Relaxed crystal structures

Tl3SnV4O16 (Pmm2), relaxed in r2SCAN:
{"group": "Pmm2", "cell": {"a": 6.82, "b": 6.937, "c": 6.507}, "sites": [["Tl", "1a", 0, 0, 0], ["Tl", "1b", 0, 0.5, 0.2411], ["Tl", "1c", 0.5, 0, 0.7637], ["Sn", "1d", 0.5, 0.5, 0.471], ["V", "1a", 0, 0, 0.5013], ["V", "1b", 0, 0.5, 0.7418], ["V", "1c", 0.5, 0, 0.2644], ["V", "1d", 0.5, 0.5, 0.9931], ["O", "2e", 0.1923, 0, 0.6699], ["O", "2e", 0.3087, 0, 0.0962], ["O", "2f", 0.2073, 0.5, 0.5874], ["O", "2f", 0.3182, 0.5, 0.1908], ["O", "2g", 0, 0.1926, 0.3383], ["O", "2g", 0, 0.3114, 0.9099], ["O", "2h", 0.5, 0.1999, 0.4239], ["O", "2h", 0.5, 0.3105, 0.8301]]}

Rh4SnV3O16 (Pmm2), relaxed in r2SCAN:
{"group": "Pmm2", "cell": {"a": 6.489, "b": 6.479, "c": 5.94}, "sites": [["Sn", "1a", 0, 0, 0.0056], ["V", "1b", 0, 0.5, 0.2574], ["V", "1d", 0.5, 0.5, 0.4836], ["V", "1c", 0.5, 0, 0.7303], ["Rh", "1a", 0, 0, 0.5043], ["Rh", "1b", 0, 0.5, 0.7426], ["Rh", "1d", 0.5, 0.5, -0.0023], ["Rh", "1c", 0.5, 0, 0.2528], ["O", "2e", 0.3193, 0, 0.9821], ["O", "2e", 0.3008, 0, 0.52], ["O", "2f", 0.1993, 0.5, 0.4762], ["O", "2f", 0.1887, 0.5, 0.011], ["O", "2g", 0, 0.206, 0.258], ["O", "2g", 0, 0.2033, 0.7478], ["O", "2h", 0.5, 0.3108, 0.7273], ["O", "2h", 0.5, 0.3023, 0.2668]]}

Sr3V4O12 (Im-3m), relaxed in r2SCAN:
{"group": "Im-3m", "cell": {"a": 7.566}, "sites": [["Sr", "6b", 0, 0.5, 0.5], ["V", "8c", 0.25, 0.25, 0.25], ["O", "24h", 0, 0.2534, 0.2534]]}

Sr5V6O18 (C2/m), relaxed in r2SCAN:
{"group": "C2/m", "cell": {"a": 10.768, "b": 7.599, "c": 8.5, "beta": 108.45}, "sites": [["Sr", "2b", 0, 0.5, 0], ["Sr", "4i", 0.3318, 0, 0.3349], ["Sr", "4i", 0.835, 0, 0.3317], ["V", "4e", 0.25, 0.25, 0], ["V", "8j", 0.0815, 0.2465, 0.3256], ["O", "4i", 0.2544, 0, 0], ["O", "4i", 0.0842, 0, 0.3362], ["O", "4i", 0.583, 0, 0.3314], ["O", "8j", 0.1686, 0.2527, 0.1697], ["O", "8j", 0.9164, 0.253, 0.1697], ["O", "4h", 0, 0.2494, 0.5], ["O", "4f", 0.25, 0.25, 0.5]]}

Sr5V6O18 (Cmmm), no spin, relaxed in r2SCAN:
{"group": "Cmmm", "cell": {"a": 16.112, "b": 5.37, "c": 7.597}, "sites": [["Sr", "4g", 0.3353, 0, 0], ["Sr", "2d", 0, 0, 0.5], ["Sr", "4h", 0.3313, 0, 0.5], ["V", "4l", 0, 0.5, 0.2437], ["V", "8o", 0.1628, 0, 0.2457], ["O", "2b", 0.5, 0, 0], ["O", "2c", 0.5, 0, 0.5], ["O", "4g", 0.1678, 0, 0], ["O", "4h", 0.1661, 0, 0.5], ["O", "16r", 0.0846, 0.2521, 0.2522], ["O", "8m", 0.25, 0.25, 0.2484]]}

Sr5V6O18 (Cmmm), relaxed in r2SCAN:
{"group": "Cmmm", "cell": {"a": 16.138, "b": 5.377, "c": 7.612}, "sites": [["Sr", "4g", 0.3349, 0, 0], ["Sr", "2d", 0, 0, 0.5], ["Sr", "4h", 0.3309, 0, 0.5], ["V", "4l", 0, 0.5, 0.2427], ["V", "8o", 0.1624, 0, 0.2445], ["O", "2b", 0.5, 0, 0], ["O", "2c", 0.5, 0, 0.5], ["O", "4g", 0.1668, 0, 0], ["O", "4h", 0.1665, 0, 0.5], ["O", "16r", 0.0849, 0.2521, 0.2527], ["O", "8m", 0.25, 0.25, 0.247]]}

Sr5V6O18 (Pc), relaxed in r2SCAN:
{"group": "Pc", "cell": {"a": 16.147, "b": 5.49, "c": 9.506, "beta": 100.31}, "sites": [["Sr", "2a", 0, 0.1825, 0], ["Sr", "2a", 0.1731, 0.249, 0.7327], ["Sr", "2a", 0.3158, 0.254, 0.4468], ["Sr", "2a", 0.442, 0.2574, 0.152], ["Sr", "2a", 0.7802, 0.3104, 0.9751], ["V", "2a", 0.1122, 0.2585, 0.3765], ["V", "2a", 0.2408, 0.2481, 0.0893], ["V", "2a", 0.3848, 0.2514, 0.8042], ["V", "2a", 0.5188, 0.2319, 0.5098], ["V", "2a", 0.6304, 0.273, 0.2185], ["V", "2a", 0.9187, 0.2491, 0.6644], ["O", "2a", 0.0133, 0.2821, 0.3868], ["O", "2a", 0.0246, 0.1608, 0.7177], ["O", "2a", 0.1418, 0.2692, 0.2077], ["O", "2a", 0.1606, 0.0074, 0.4711], ["O", "2a", 0.1665, 0.4967, 0.9659], ["O", "2a", 0.2983, 0.0115, 0.2], ["O", "2a", 0.3013, 0.4966, 0.692], ["O", "2a", 0.3108, 0.2397, 0.946], ["O", "2a", 0.4365, 0.2308, 0.6483], ["O", "2a", 0.4431, 0.4917, 0.3975], ["O", "2a", 0.4515, 0.0019, 0.4045], ["O", "2a", 0.5736, 0.4885, 0.6287], ["O", "2a", 0.5873, 0.0206, 0.1248], ["O", "2a", 0.6011, 0.2625, 0.3848], ["O", "2a", 0.7324, 0.3201, 0.2232], ["O", "2a", 0.8692, 0.0432, 0.5467], ["O", "2a", 0.8747, 0.2523, 0.8114], ["O", "2a", 0.9104, 0.4692, 0.0902]]}

Sr5V6O18 (Pmmm), relaxed in r2SCAN:
{"group": "Pmmm", "cell": {"a": 3.798, "b": 11.436, "c": 7.607}, "sites": [["Sr", "2m", 0, 0.3288, 0], ["Sr", "1c", 0, 0, 0.5], ["Sr", "2n", 0, 0.3275, 0.5], ["V", "4v", 0.5, 0.1586, 0.241], ["V", "2t", 0.5, 0.5, 0.2503], ["O", "4u", 0, 0.1681, 0.252], ["O", "2r", 0, 0.5, 0.2502], ["O", "2s", 0.5, 0, 0.2502], ["O", "4v", 0.5, 0.3357, 0.2488], ["O", "2o", 0.5, 0.1697, 0], ["O", "1f", 0.5, 0.5, 0], ["O", "2p", 0.5, 0.1645, 0.5], ["O", "1h", 0.5, 0.5, 0.5]]}
